Relaxed structures: I-42m Ag2BaGeS4(001) on Fm-3m BaTe(100)

1 cell of Ag2BaGeS4(001) on 2 of BaTe(100), with [010] along [001]; the film is strained by +3.0% and +3.0% in the plane and −3.3% along its normal. The learned potential PET-MAD placed the film on the substrate, for up to three pairs of terminations. DFT then relaxed up to 6 Å on each side of the interface, with the rest of the substrate held and the rest of the film rigid, and the same atoms of each slab alone.

The strained slab of I-42m Ag2BaGeS4(001) alone (12 Ag, 6 Ba, 6 Ge and 24 S atoms), relaxed in r2SCAN+rVV10:
48
Lattice="4.9642 4.9642 0 -4.9642 4.9642 0 0 0 35.84" pbc="T T F"
S -0.146 5.516 7.024
S 0.196 9.34 7.015
Ag -2.459 4.946 7.159
Ge 0.022 7.431 8.156
Ba 0.02 2.466 8.336
S 1.882 7.348 9.438
S -1.837 7.517 9.437
Ag 2.502 4.95 10.121
Ag -2.46 4.959 10.196
S 0.054 0.608 10.897
S -0.011 4.329 10.896
Ge 0.021 2.47 12.116
Ba 0.02 7.434 12.118
S -1.841 2.473 13.349
S 1.881 2.468 13.353
Ag -2.459 4.952 14.051
Ag 2.504 4.955 14.051
S 0.02 5.57 14.754
S 0.023 9.296 14.752
Ba 0.02 2.469 15.985
Ge 0.021 7.434 15.984
S -1.841 7.437 17.216
S 1.881 7.432 17.22
Ag -2.461 4.955 17.918
Ag 2.505 4.952 17.919
S 0.02 0.606 18.621
S 0.023 4.332 18.62
Ge 0.021 2.47 19.851
Ba 0.02 7.434 19.853
S -1.841 2.473 21.084
S 1.881 2.468 21.088
Ag -2.459 4.952 21.786
Ag 2.504 4.955 21.786
S 0.02 5.57 22.489
S 0.023 9.296 22.487
Ba 0.02 2.469 23.72
Ge 0.021 7.434 23.719
S 1.88 7.407 24.943
S -1.843 7.467 24.938
Ag -2.47 4.959 25.683
Ag 2.504 4.957 25.673
S 0.1 0.617 26.411
S -0.065 4.334 26.39
Ba 0.013 7.432 27.498
Ge 0.018 2.483 27.682
Ag 2.502 4.973 28.687
S -1.891 2.322 28.825
S 1.933 2.661 28.817
